Relaxed structures from a DFT study of WF6 adsorbed on bare Ti(0001)

They can include metastable forms and reference structures, such as a clean host or a free molecule. Learned potentials proposed many of the starting structures, and made any amorphous part.

A slab (F6Ti64W, net moment 6.8 μB), relaxed in r2SCAN+rVV10 with the first 32 atoms held:
71
Lattice="11.7103 0 0 -5.8552 10.1414 0 0 0 28" pbc="T T F"
Ti 0 1.69 5
Ti 2.928 1.69 5
Ti 5.855 1.69 5
Ti 8.783 1.69 5
Ti -1.464 4.226 5
Ti 1.464 4.226 5
Ti 4.391 4.226 5
Ti 7.319 4.226 5
Ti -2.928 6.761 5
Ti 0 6.761 5
Ti 2.928 6.761 5
Ti 5.855 6.761 5
Ti -4.391 9.296 5
Ti -1.464 9.296 5
Ti 1.464 9.296 5
Ti 4.391 9.296 5
Ti 1.464 0.845 7.313
Ti 4.391 0.845 7.313
Ti 7.319 0.845 7.313
Ti 10.246 0.845 7.313
Ti 0 3.381 7.313
Ti 2.928 3.381 7.313
Ti 5.855 3.381 7.313
Ti 8.783 3.381 7.313
Ti -1.464 5.916 7.313
Ti 1.464 5.916 7.313
Ti 4.391 5.916 7.313
Ti 7.319 5.916 7.313
Ti -2.928 8.451 7.313
Ti 0 8.451 7.313
Ti 2.928 8.451 7.313
Ti 5.855 8.451 7.313
Ti -0.192 1.81 9.586
Ti 3.11 1.803 9.581
Ti -4.336 9.049 9.635
Ti 7.288 4.233 9.733
Ti 4.342 4.277 9.745
Ti 0.004 6.758 9.694
Ti 2.927 6.79 9.71
Ti 1.522 9.293 9.746
Ti 5.833 1.632 9.794
Ti 8.757 1.619 9.779
Ti 1.472 4.091 9.838
Ti -1.374 4.24 9.786
Ti -2.833 6.742 9.809
Ti -1.543 9.382 9.822
Ti 4.57 9.372 9.812
Ti 5.818 6.839 9.851
Ti 1.389 0.75 11.299
Ti 5.802 3.363 11.916
Ti 8.778 3.397 11.863
Ti -1.326 5.864 11.946
Ti 1.49 5.936 11.866
Ti 4.33 5.898 11.905
Ti 7.333 5.901 11.95
Ti 0.052 8.422 11.859
Ti 7.223 0.827 11.953
Ti 3.095 8.483 11.963
Ti 10.323 0.929 12.091
Ti 2.927 3.179 12.067
Ti -2.89 8.457 12.089
Ti 4.151 0.843 12.165
Ti 0.057 3.248 12.198
Ti 5.948 8.578 12.524
F -4.214 7.402 13.283
F 4.25 9.439 13.377
W 1.564 1.01 13.579
F 1.645 3.129 13.683
F -2.599 9.871 13.741
F -0.367 1.847 13.796
F -5.063 9.445 14.297

A slab (F6Ti64W, net moment 6.4 μB), relaxed in r2SCAN+rVV10 with the first 32 atoms held:
71
Lattice="11.7103 0 0 -5.8552 10.1414 0 0 0 28" pbc="T T F"
Ti 0 1.69 5
Ti 2.928 1.69 5
Ti 5.855 1.69 5
Ti 8.783 1.69 5
Ti -1.464 4.226 5
Ti 1.464 4.226 5
Ti 4.391 4.226 5
Ti 7.319 4.226 5
Ti -2.928 6.761 5
Ti 0 6.761 5
Ti 2.928 6.761 5
Ti 5.855 6.761 5
Ti -4.391 9.296 5
Ti -1.464 9.296 5
Ti 1.464 9.296 5
Ti 4.391 9.296 5
Ti 1.464 0.845 7.313
Ti 4.391 0.845 7.313
Ti 7.319 0.845 7.313
Ti 10.246 0.845 7.313
Ti 0 3.381 7.313
Ti 2.928 3.381 7.313
Ti 5.855 3.381 7.313
Ti 8.783 3.381 7.313
Ti -1.464 5.916 7.313
Ti 1.464 5.916 7.313
Ti 4.391 5.916 7.313
Ti 7.319 5.916 7.313
Ti -2.928 8.451 7.313
Ti 0 8.451 7.313
Ti 2.928 8.451 7.313
Ti 5.855 8.451 7.313
Ti -0.197 1.786 9.591
Ti 3.134 1.786 9.59
Ti -4.385 9.073 9.581
Ti 0.019 6.743 9.715
Ti 2.916 6.744 9.717
Ti 1.468 9.292 9.713
Ti 5.877 1.613 9.826
Ti 8.77 1.609 9.824
Ti 1.47 4.066 9.773
Ti -1.389 4.248 9.778
Ti 4.327 4.252 9.778
Ti 7.323 4.277 9.757
Ti -2.863 6.784 9.826
Ti 5.796 6.786 9.826
Ti -1.562 9.368 9.834
Ti 4.501 9.368 9.831
Ti 1.469 0.837 11.218
Ti 5.871 3.401 11.894
Ti 8.772 3.399 11.89
Ti 1.468 5.827 11.898
Ti -1.393 5.91 11.943
Ti 4.326 5.912 11.944
Ti -0.002 8.431 11.875
Ti 2.942 8.435 11.875
Ti 7.321 0.753 11.989
Ti 7.321 5.983 12.009
Ti 0.081 3.245 12.111
Ti 2.86 3.245 12.111
Ti -2.997 8.6 12.118
Ti 5.934 8.601 12.117
Ti 4.225 0.864 12.245
Ti 10.421 0.865 12.244
F 7.322 7.581 13.306
W 1.468 0.953 13.573
F -0.368 2.101 13.754
F 3.305 2.101 13.755
F -2.636 9.834 13.778
F 5.573 9.835 13.778
F 1.468 0.98 15.478

A slab (F6Ti64W, net moment 4.7 μB), relaxed in r2SCAN+rVV10 with the first 32 atoms held:
71
Lattice="11.7103 0 0 -5.8552 10.1414 0 0 0 28" pbc="T T F"
Ti 0 1.69 5
Ti 2.928 1.69 5
Ti 5.855 1.69 5
Ti 8.783 1.69 5
Ti -1.464 4.226 5
Ti 1.464 4.226 5
Ti 4.391 4.226 5
Ti 7.319 4.226 5
Ti -2.928 6.761 5
Ti 0 6.761 5
Ti 2.928 6.761 5
Ti 5.855 6.761 5
Ti -4.391 9.296 5
Ti -1.464 9.296 5
Ti 1.464 9.296 5
Ti 4.391 9.296 5
Ti 1.464 0.845 7.313
Ti 4.391 0.845 7.313
Ti 7.319 0.845 7.313
Ti 10.246 0.845 7.313
Ti 0 3.381 7.313
Ti 2.928 3.381 7.313
Ti 5.855 3.381 7.313
Ti 8.783 3.381 7.313
Ti -1.464 5.916 7.313
Ti 1.464 5.916 7.313
Ti 4.391 5.916 7.313
Ti 7.319 5.916 7.313
Ti -2.928 8.451 7.313
Ti 0 8.451 7.313
Ti 2.928 8.451 7.313
Ti 5.855 8.451 7.313
Ti -1.445 3.986 9.597
Ti -3.112 6.87 9.614
Ti 0.208 6.892 9.602
Ti 2.896 1.723 9.722
Ti 5.877 1.731 9.732
Ti 4.37 9.279 9.743
Ti 0.07 1.683 9.793
Ti 8.737 1.74 9.813
Ti 4.43 4.183 9.757
Ti 1.347 4.303 9.801
Ti 7.466 4.291 9.793
Ti 2.907 6.678 9.797
Ti 5.855 6.685 9.755
Ti -4.316 9.307 9.783
Ti 1.402 9.369 9.76
Ti -1.486 9.159 9.851
Ti -1.391 5.914 11.305
Ti 1.531 0.75 11.948
Ti 7.291 0.843 11.948
Ti 10.243 0.843 11.911
Ti 4.392 0.931 11.858
Ti 4.379 5.89 11.911
Ti 2.851 8.417 11.899
Ti 5.849 8.429 11.872
Ti 2.889 3.443 11.955
Ti 5.995 3.442 12.011
Ti -0.095 3.38 12.116
Ti 7.394 5.922 12.099
Ti -0.032 8.372 12.077
Ti 8.897 3.489 12.188
Ti -2.893 8.305 12.219
Ti 1.365 5.871 12.314
F 1.472 3.938 13.337
F 7.353 4.247 13.393
W -1.442 6.086 13.61
F -1.439 3.999 13.847
F -3.401 6.816 13.783
F -1.304 8.178 13.767
F 0.489 6.045 14.178

A slab (F6Ti64W, net moment 6.8 μB), relaxed in r2SCAN+rVV10 with the first 32 atoms held:
71
Lattice="11.7103 0 0 -5.8552 10.1414 0 0 0 28" pbc="T T F"
Ti 0 1.69 5
Ti 2.928 1.69 5
Ti 5.855 1.69 5
Ti 8.783 1.69 5
Ti -1.464 4.226 5
Ti 1.464 4.226 5
Ti 4.391 4.226 5
Ti 7.319 4.226 5
Ti -2.928 6.761 5
Ti 0 6.761 5
Ti 2.928 6.761 5
Ti 5.855 6.761 5
Ti -4.391 9.296 5
Ti -1.464 9.296 5
Ti 1.464 9.296 5
Ti 4.391 9.296 5
Ti 1.464 0.845 7.313
Ti 4.391 0.845 7.313
Ti 7.319 0.845 7.313
Ti 10.246 0.845 7.313
Ti 0 3.381 7.313
Ti 2.928 3.381 7.313
Ti 5.855 3.381 7.313
Ti 8.783 3.381 7.313
Ti -1.464 5.916 7.313
Ti 1.464 5.916 7.313
Ti 4.391 5.916 7.313
Ti 7.319 5.916 7.313
Ti -2.928 8.451 7.313
Ti 0 8.451 7.313
Ti 2.928 8.451 7.313
Ti 5.855 8.451 7.313
Ti 2.938 1.457 9.587
Ti 4.585 4.322 9.582
Ti 1.281 4.392 9.637
Ti 8.811 1.669 9.708
Ti 7.339 4.151 9.743
Ti -2.933 6.724 9.733
Ti 1.465 9.296 9.694
Ti 4.42 9.343 9.747
Ti 0.156 1.803 9.812
Ti 5.745 1.757 9.838
Ti 2.965 6.643 9.821
Ti 0.036 6.846 9.809
Ti 5.794 6.769 9.791
Ti -4.465 9.304 9.781
Ti -1.405 9.358 9.787
Ti -1.412 4.154 9.851
Ti 2.809 3.357 11.298
Ti 7.354 0.854 11.866
Ti 8.737 3.332 11.904
Ti 7.278 5.873 11.913
Ti -2.915 8.434 11.865
Ti 2.93 8.506 11.858
Ti 0.025 8.594 11.947
Ti 10.359 0.972 11.962
Ti -1.469 5.934 11.952
Ti 5.792 8.371 11.955
Ti 1.575 0.863 12.092
Ti 5.682 3.474 12.068
Ti 1.489 5.943 12.091
Ti 4.307 0.955 12.198
Ti 4.27 5.701 12.162
Ti 0.159 3.394 12.523
F -0.088 5.322 13.284
F 0.053 1.493 13.377
W 3.123 3.379 13.578
F 4.999 2.389 13.684
F 2.86 5.485 13.74
F 2.882 1.289 13.796
F 1.26 3.566 14.296

A slab (F6Ti64W, net moment 10 μB), relaxed in r2SCAN+rVV10 with the first 32 atoms held:
71
Lattice="11.7103 0 0 -5.8552 10.1414 0 0 0 28" pbc="T T F"
Ti 0 1.69 5
Ti 2.928 1.69 5
Ti 5.855 1.69 5
Ti 8.783 1.69 5
Ti -1.464 4.226 5
Ti 1.464 4.226 5
Ti 4.391 4.226 5
Ti 7.319 4.226 5
Ti -2.928 6.761 5
Ti 0 6.761 5
Ti 2.928 6.761 5
Ti 5.855 6.761 5
Ti -4.391 9.296 5
Ti -1.464 9.296 5
Ti 1.464 9.296 5
Ti 4.391 9.296 5
Ti 1.464 0.845 7.313
Ti 4.391 0.845 7.313
Ti 7.319 0.845 7.313
Ti 10.246 0.845 7.313
Ti 0 3.381 7.313
Ti 2.928 3.381 7.313
Ti 5.855 3.381 7.313
Ti 8.783 3.381 7.313
Ti -1.464 5.916 7.313
Ti 1.464 5.916 7.313
Ti 4.391 5.916 7.313
Ti 7.319 5.916 7.313
Ti -2.928 8.451 7.313
Ti 0 8.451 7.313
Ti 2.928 8.451 7.313
Ti 5.855 8.451 7.313
Ti -1.474 9.224 9.635
Ti 8.846 1.622 9.698
Ti 5.965 1.769 9.683
Ti -1.377 4.219 9.685
Ti 7.263 4.242 9.742
Ti 2.913 6.774 9.664
Ti 4.398 9.278 9.728
Ti 0.074 1.638 9.833
Ti 2.852 1.727 9.782
Ti 4.4 4.146 9.754
Ti 1.499 4.267 9.764
Ti -2.986 6.667 9.772
Ti 5.9 6.789 9.761
Ti -0.028 6.872 9.766
Ti 1.319 9.343 9.835
Ti -4.393 9.368 9.827
Ti 4.49 0.872 11.839
Ti 8.843 3.395 11.774
Ti 4.304 5.9 11.829
Ti 2.891 8.446 11.84
Ti 10.28 0.795 11.946
Ti 0.041 3.362 11.938
Ti -1.421 5.846 11.897
Ti 1.441 6.008 11.867
Ti 7.418 0.983 11.98
Ti 2.908 3.377 11.999
Ti 5.831 3.405 12.028
Ti 7.212 5.855 12.014
Ti -2.94 8.311 11.985
Ti 5.83 8.452 11.978
Ti -0.067 8.446 12.249
Ti 1.715 0.74 12.374
F 6.02 1.791 13.227
F 7.227 7.512 13.191
F 5.762 10.112 13.229
F 1.427 2.664 13.253
W -2.021 9.672 13.806
F -0.217 8.861 14.195
F 2.146 0.373 14.365

A slab (F6Ti64W, net moment 1.3 μB), relaxed in r2SCAN+rVV10 with the first 32 atoms held:
71
Lattice="11.7103 0 0 -5.8552 10.1414 0 0 0 28" pbc="T T F"
Ti 0 1.69 5
Ti 2.928 1.69 5
Ti 5.855 1.69 5
Ti 8.783 1.69 5
Ti -1.464 4.226 5
Ti 1.464 4.226 5
Ti 4.391 4.226 5
Ti 7.319 4.226 5
Ti -2.928 6.761 5
Ti 0 6.761 5
Ti 2.928 6.761 5
Ti 5.855 6.761 5
Ti -4.391 9.296 5
Ti -1.464 9.296 5
Ti 1.464 9.296 5
Ti 4.391 9.296 5
Ti 1.464 0.845 7.313
Ti 4.391 0.845 7.313
Ti 7.319 0.845 7.313
Ti 10.246 0.845 7.313
Ti 0 3.381 7.313
Ti 2.928 3.381 7.313
Ti 5.855 3.381 7.313
Ti 8.783 3.381 7.313
Ti -1.464 5.916 7.313
Ti 1.464 5.916 7.313
Ti 4.391 5.916 7.313
Ti 7.319 5.916 7.313
Ti -2.928 8.451 7.313
Ti 0 8.451 7.313
Ti 2.928 8.451 7.313
Ti 5.855 8.451 7.313
Ti -1.463 4.228 9.74
Ti -2.917 6.728 9.749
Ti -1.458 9.275 9.729
Ti 0.009 1.67 9.789
Ti 2.924 1.701 9.788
Ti 5.86 1.701 9.787
Ti 8.781 1.671 9.789
Ti 1.489 4.226 9.754
Ti 4.393 4.238 9.814
Ti 7.3 4.223 9.755
Ti -0.007 6.727 9.75
Ti 2.91 6.796 9.774
Ti 5.879 6.794 9.774
Ti -4.38 9.333 9.786
Ti 1.46 9.327 9.786
Ti 4.393 9.284 9.782
Ti -0.017 3.396 11.921
Ti 8.8 3.393 11.924
Ti 1.467 5.914 11.945
Ti 7.319 5.911 11.945
Ti -2.933 8.398 11.916
Ti 0.008 8.398 11.919
Ti 4.387 0.74 11.98
Ti 10.248 0.84 11.984
Ti 1.485 0.869 12.043
Ti 7.296 0.868 12.04
Ti 2.893 3.398 12.038
Ti 5.888 3.4 12.038
Ti -1.465 5.9 11.973
Ti 4.392 5.989 11.962
Ti 2.917 8.491 11.988
Ti 5.871 8.49 11.985
F 3.041 1.697 13.451
F 5.736 1.696 13.45
F 4.391 3.816 13.605
W 4.391 2.356 15.087
F 4.39 0.534 15.454
F 3.104 3.176 16.177
F 5.683 3.183 16.167

A slab (F6Ti64W, net moment 9.9 μB), relaxed in r2SCAN+rVV10 with the first 32 atoms held:
71
Lattice="11.7103 0 0 -5.8552 10.1414 0 0 0 28" pbc="T T F"
Ti 0 1.69 5
Ti 2.928 1.69 5
Ti 5.855 1.69 5
Ti 8.783 1.69 5
Ti -1.464 4.226 5
Ti 1.464 4.226 5
Ti 4.391 4.226 5
Ti 7.319 4.226 5
Ti -2.928 6.761 5
Ti 0 6.761 5
Ti 2.928 6.761 5
Ti 5.855 6.761 5
Ti -4.391 9.296 5
Ti -1.464 9.296 5
Ti 1.464 9.296 5
Ti 4.391 9.296 5
Ti 1.464 0.845 7.313
Ti 4.391 0.845 7.313
Ti 7.319 0.845 7.313
Ti 10.246 0.845 7.313
Ti 0 3.381 7.313
Ti 2.928 3.381 7.313
Ti 5.855 3.381 7.313
Ti 8.783 3.381 7.313
Ti -1.464 5.916 7.313
Ti 1.464 5.916 7.313
Ti 4.391 5.916 7.313
Ti 7.319 5.916 7.313
Ti -2.928 8.451 7.313
Ti 0 8.451 7.313
Ti 2.928 8.451 7.313
Ti 5.855 8.451 7.313
Ti 5.655 1.816 9.578
Ti 8.972 1.804 9.575
Ti 1.483 9.053 9.576
Ti -2.913 6.767 9.734
Ti 3.03 6.792 9.747
Ti 5.865 6.779 9.707
Ti -0.026 1.627 9.808
Ti 2.888 1.64 9.798
Ti 1.484 4.184 9.761
Ti -1.504 4.288 9.805
Ti 4.467 4.262 9.828
Ti -0.087 6.793 9.772
Ti -4.385 9.304 9.785
Ti -1.327 9.351 9.792
Ti 4.295 9.362 9.777
Ti 7.336 4.092 9.859
Ti 7.197 0.849 11.26
Ti 1.478 5.946 11.801
Ti 4.442 5.957 11.944
Ti 7.32 5.95 11.88
Ti -2.841 8.487 11.937
Ti 5.789 8.471 11.919
Ti 1.419 0.828 12.003
Ti 4.441 0.842 12.021
Ti -0.001 3.375 11.965
Ti 2.964 3.377 11.997
Ti -1.493 5.935 11.989
Ti 8.79 3.222 12.138
Ti 0.133 8.545 12.111
Ti 2.837 8.541 12.08
Ti 10.053 0.817 12.156
Ti 5.95 3.27 12.168
F 1.459 2.544 13.204
F -2.941 10.14 13.215
F 5.814 10.114 13.209
F 4.348 2.467 13.285
W 7.719 0.83 13.466
F 1.593 8.905 13.732
F 7.439 2.895 13.767

A slab (F6Ti64W, net moment 9.4 μB), relaxed in rev-vdW-DF2 with the first 32 atoms held:
71
Lattice="11.6682 0 0 -5.8341 10.1049 0 0 0 27.8992" pbc="T T F"
Ti 0 1.684 4.982
Ti 2.917 1.684 4.982
Ti 5.834 1.684 4.982
Ti 8.751 1.684 4.982
Ti -1.459 4.211 4.982
Ti 1.459 4.211 4.982
Ti 4.375 4.211 4.982
Ti 7.293 4.211 4.982
Ti -2.917 6.737 4.982
Ti 0 6.737 4.982
Ti 2.917 6.737 4.982
Ti 5.834 6.737 4.982
Ti -4.375 9.262 4.982
Ti -1.459 9.262 4.982
Ti 1.459 9.262 4.982
Ti 4.375 9.262 4.982
Ti 1.459 0.842 7.287
Ti 4.375 0.842 7.287
Ti 7.293 0.842 7.287
Ti 10.209 0.842 7.287
Ti 0 3.369 7.287
Ti 2.918 3.369 7.287
Ti 5.834 3.369 7.287
Ti 8.751 3.369 7.287
Ti -1.459 5.895 7.287
Ti 1.459 5.895 7.287
Ti 4.375 5.895 7.287
Ti 7.293 5.895 7.287
Ti -2.917 8.421 7.287
Ti 0 8.421 7.287
Ti 2.918 8.421 7.287
Ti 5.834 8.421 7.287
Ti 5.581 1.835 9.543
Ti 8.981 1.816 9.506
Ti 1.477 8.98 9.544
Ti 1.467 4.173 9.637
Ti -2.911 6.733 9.596
Ti 0.038 1.585 9.702
Ti 2.872 1.564 9.724
Ti -1.544 4.302 9.693
Ti 4.433 4.315 9.724
Ti -0.137 6.769 9.672
Ti 3.033 6.761 9.723
Ti 5.795 6.752 9.662
Ti -4.397 9.28 9.697
Ti -1.3 9.365 9.727
Ti 7.258 4.042 9.793
Ti 4.256 9.328 9.758
Ti 7.262 0.829 11.167
Ti -0.047 3.349 11.744
Ti 1.449 5.917 11.684
Ti 7.321 5.942 11.726
Ti -2.833 8.405 11.741
Ti 5.843 8.399 11.819
Ti 2.975 3.328 11.878
Ti -1.499 5.923 11.863
Ti 1.489 0.865 11.983
Ti 10.077 0.894 12.01
Ti 8.752 3.168 12.039
Ti 4.414 5.859 12.002
Ti 2.891 8.435 12.127
Ti 0.145 8.459 12.051
Ti 4.523 0.856 12.162
Ti 5.872 3.184 12.18
F 2.919 1.665 13.246
F 4.393 4.212 13.264
W 7.453 0.885 13.468
F 7.532 3.009 13.72
F 1.343 8.874 13.719
F 3.478 9.966 13.658
F 5.524 1.684 13.82

A slab (F6Ti64W, net moment 6.6 μB), relaxed in vdW-DF2 with the first 32 atoms held:
71
Lattice="11.8977 0 0 -5.9488 10.3037 0 0 0 28.448" pbc="T T F"
Ti 0 1.717 5.08
Ti 2.975 1.717 5.08
Ti 5.949 1.717 5.08
Ti 8.924 1.717 5.08
Ti -1.487 4.294 5.08
Ti 1.487 4.294 5.08
Ti 4.461 4.294 5.08
Ti 7.436 4.294 5.08
Ti -2.975 6.869 5.08
Ti 0 6.869 5.08
Ti 2.975 6.869 5.08
Ti 5.949 6.869 5.08
Ti -4.461 9.445 5.08
Ti -1.487 9.445 5.08
Ti 1.487 9.445 5.08
Ti 4.461 9.445 5.08
Ti 1.487 0.859 7.43
Ti 4.461 0.859 7.43
Ti 7.436 0.859 7.43
Ti 10.41 0.859 7.43
Ti 0 3.435 7.43
Ti 2.975 3.435 7.43
Ti 5.949 3.435 7.43
Ti 8.924 3.435 7.43
Ti -1.487 6.011 7.43
Ti 1.487 6.011 7.43
Ti 4.461 6.011 7.43
Ti 7.436 6.011 7.43
Ti -2.975 8.586 7.43
Ti 0 8.586 7.43
Ti 2.975 8.586 7.43
Ti 5.949 8.586 7.43
Ti -1.493 4.278 9.813
Ti 1.473 4.302 9.829
Ti 7.434 4.302 9.833
Ti -2.991 6.879 9.816
Ti 0.01 6.882 9.814
Ti -1.496 9.443 9.833
Ti 4.452 9.452 9.839
Ti 0.025 1.699 9.902
Ti 2.956 1.708 9.905
Ti 5.956 1.714 9.906
Ti 8.886 1.7 9.905
Ti 4.461 4.313 9.905
Ti 3.004 6.856 9.903
Ti 5.907 6.866 9.899
Ti -4.479 9.48 9.9
Ti 1.48 9.485 9.904
Ti -0.013 3.455 12.026
Ti 8.943 3.461 12.028
Ti -1.48 6.006 12.007
Ti 1.464 6.012 12.027
Ti 7.46 6.017 12.021
Ti -2.966 8.562 12.023
Ti -0.014 8.555 12.03
Ti 10.418 0.823 12.069
Ti 2.893 3.482 12.141
Ti 3.009 8.601 12.067
Ti 5.914 8.605 12.07
Ti 4.474 0.753 12.153
Ti 1.53 0.871 12.223
Ti 7.412 0.871 12.225
Ti 6.047 3.477 12.154
Ti 4.474 5.967 12.225
F 3.042 1.75 13.461
F 5.897 1.747 13.469
F 4.468 4.217 13.463
F 4.453 0.659 16.105
W 4.452 2.566 16.138
F 2.801 3.521 16.113
F 6.105 3.52 16.136

A slab (F6Ti64W, net moment 9.7 μB), relaxed in rev-vdW-DF2 with the first 32 atoms held:
71
Lattice="11.6682 0 0 -5.8341 10.1049 0 0 0 27.8992" pbc="T T F"
Ti 0 1.684 4.982
Ti 2.917 1.684 4.982
Ti 5.834 1.684 4.982
Ti 8.751 1.684 4.982
Ti -1.459 4.211 4.982
Ti 1.459 4.211 4.982
Ti 4.375 4.211 4.982
Ti 7.293 4.211 4.982
Ti -2.917 6.737 4.982
Ti 0 6.737 4.982
Ti 2.917 6.737 4.982
Ti 5.834 6.737 4.982
Ti -4.375 9.262 4.982
Ti -1.459 9.262 4.982
Ti 1.459 9.262 4.982
Ti 4.375 9.262 4.982
Ti 1.459 0.842 7.287
Ti 4.375 0.842 7.287
Ti 7.293 0.842 7.287
Ti 10.209 0.842 7.287
Ti 0 3.369 7.287
Ti 2.918 3.369 7.287
Ti 5.834 3.369 7.287
Ti 8.751 3.369 7.287
Ti -1.459 5.895 7.287
Ti 1.459 5.895 7.287
Ti 4.375 5.895 7.287
Ti 7.293 5.895 7.287
Ti -2.917 8.421 7.287
Ti 0 8.421 7.287
Ti 2.918 8.421 7.287
Ti 5.834 8.421 7.287
Ti 5.608 1.821 9.51
Ti 8.936 1.81 9.529
Ti 1.473 9.004 9.529
Ti -2.915 6.728 9.632
Ti 5.845 6.754 9.617
Ti 1.476 4.183 9.668
Ti -1.508 4.298 9.7
Ti 4.475 4.279 9.74
Ti -0.122 6.777 9.696
Ti 3.047 6.761 9.662
Ti -4.393 9.288 9.742
Ti -1.325 9.314 9.734
Ti 4.277 9.332 9.713
Ti -0.025 1.634 9.755
Ti 2.862 1.621 9.757
Ti 7.308 4.072 9.764
Ti 7.144 0.83 11.2
Ti 1.464 5.977 11.688
Ti 0.003 3.416 11.849
Ti 7.294 5.926 11.755
Ti 4.409 5.953 11.849
Ti -2.839 8.402 11.836
Ti 5.752 8.391 11.841
Ti 2.961 3.403 11.885
Ti -1.484 5.932 11.883
Ti 1.407 0.821 11.967
Ti 4.435 0.809 11.966
Ti 8.788 3.218 12.035
Ti 2.808 8.473 12.038
Ti 9.984 0.79 12.086
Ti 5.934 3.261 12.066
Ti 0.157 8.503 12.111
F 1.449 2.578 13.115
F 4.335 2.481 13.2
F 5.768 10.037 13.15
F -2.922 10.05 13.153
W 7.702 0.847 13.42
F 7.457 2.923 13.686
F 1.585 8.89 13.736

A slab (F6Ti64W, net moment 2.9 μB), relaxed in vdW-DF2 with the first 32 atoms held:
71
Lattice="11.8977 0 0 -5.9488 10.3037 0 0 0 28.448" pbc="T T F"
Ti 0 1.717 5.08
Ti 2.975 1.717 5.08
Ti 5.949 1.717 5.08
Ti 8.924 1.717 5.08
Ti -1.487 4.294 5.08
Ti 1.487 4.294 5.08
Ti 4.461 4.294 5.08
Ti 7.436 4.294 5.08
Ti -2.975 6.869 5.08
Ti 0 6.869 5.08
Ti 2.975 6.869 5.08
Ti 5.949 6.869 5.08
Ti -4.461 9.445 5.08
Ti -1.487 9.445 5.08
Ti 1.487 9.445 5.08
Ti 4.461 9.445 5.08
Ti 1.487 0.859 7.43
Ti 4.461 0.859 7.43
Ti 7.436 0.859 7.43
Ti 10.41 0.859 7.43
Ti 0 3.435 7.43
Ti 2.975 3.435 7.43
Ti 5.949 3.435 7.43
Ti 8.924 3.435 7.43
Ti -1.487 6.011 7.43
Ti 1.487 6.011 7.43
Ti 4.461 6.011 7.43
Ti 7.436 6.011 7.43
Ti -2.975 8.586 7.43
Ti 0 8.586 7.43
Ti 2.975 8.586 7.43
Ti 5.949 8.586 7.43
Ti 9.107 1.84 9.73
Ti 5.725 1.857 9.703
Ti 1.504 9.186 9.722
Ti -2.967 6.862 9.821
Ti 5.959 6.886 9.805
Ti -0.023 1.668 9.944
Ti 2.924 1.664 9.945
Ti 1.503 4.262 9.856
Ti -1.534 4.375 9.883
Ti 4.558 4.362 9.929
Ti -0.115 6.907 9.889
Ti 3.102 6.892 9.856
Ti -4.472 9.47 9.934
Ti -1.351 9.493 9.924
Ti 4.368 9.511 9.905
Ti 7.454 4.159 9.956
Ti 7.286 0.843 11.448
Ti 1.498 6.082 11.923
Ti 7.441 6.053 11.986
Ti -0.006 3.486 12.08
Ti 3.017 3.484 12.118
Ti -1.512 6.039 12.111
Ti 4.501 6.07 12.083
Ti 5.878 8.549 12.073
Ti -2.893 8.557 12.071
Ti 1.44 0.841 12.196
Ti 4.518 0.83 12.191
Ti 10.186 0.81 12.34
Ti 6.047 3.348 12.297
Ti 8.97 3.301 12.274
Ti 0.15 8.649 12.335
Ti 2.885 8.624 12.271
F 4.427 2.538 13.447
F 1.468 2.64 13.366
F -2.973 10.233 13.405
F 5.885 10.23 13.402
W 7.891 0.861 13.714
F 7.625 2.999 13.95
F 1.626 9.036 13.993

A slab (Ti64, net moment 4.6 μB), relaxed in r2SCAN+rVV10 with the first 32 atoms held:
64
Lattice="11.7103 0 0 -5.8552 10.1414 0 0 0 24" pbc="T T F"
Ti 0 1.69 5
Ti 2.928 1.69 5
Ti 5.855 1.69 5
Ti 8.783 1.69 5
Ti -1.464 4.226 5
Ti 1.464 4.226 5
Ti 4.391 4.226 5
Ti 7.319 4.226 5
Ti -2.928 6.761 5
Ti 0 6.761 5
Ti 2.928 6.761 5
Ti 5.855 6.761 5
Ti -4.391 9.296 5
Ti -1.464 9.296 5
Ti 1.464 9.296 5
Ti 4.391 9.296 5
Ti 1.464 0.845 7.313
Ti 4.391 0.845 7.313
Ti 7.319 0.845 7.313
Ti 10.246 0.845 7.313
Ti 0 3.381 7.313
Ti 2.928 3.381 7.313
Ti 5.855 3.381 7.313
Ti 8.783 3.381 7.313
Ti -1.464 5.916 7.313
Ti 1.464 5.916 7.313
Ti 4.391 5.916 7.313
Ti 7.319 5.916 7.313
Ti -2.928 8.451 7.313
Ti 0 8.451 7.313
Ti 2.928 8.451 7.313
Ti 5.855 8.451 7.313
Ti 5.801 1.723 9.73
Ti 8.845 1.713 9.739
Ti 1.471 9.219 9.733
Ti 0.007 1.661 9.779
Ti 2.926 1.665 9.773
Ti -1.473 4.236 9.776
Ti 1.472 4.218 9.782
Ti 4.416 4.236 9.777
Ti 7.325 4.173 9.764
Ti -2.906 6.749 9.761
Ti -0.016 6.76 9.774
Ti 2.959 6.764 9.778
Ti 5.857 6.751 9.761
Ti -4.378 9.299 9.761
Ti -1.41 9.316 9.767
Ti 4.361 9.315 9.763
Ti 7.303 0.834 11.779
Ti 7.331 5.891 11.936
Ti -2.899 8.454 11.938
Ti 5.848 8.456 11.933
Ti 4.393 0.825 11.987
Ti 10.243 0.821 11.991
Ti 1.468 0.854 11.981
Ti -0.015 3.361 11.958
Ti 2.961 3.361 11.956
Ti 5.882 3.381 11.99
Ti 8.778 3.377 11.987
Ti -1.441 5.9 11.983
Ti 1.472 5.94 11.954
Ti 4.39 5.905 11.983
Ti -0.005 8.447 11.993
Ti 2.95 8.463 11.988
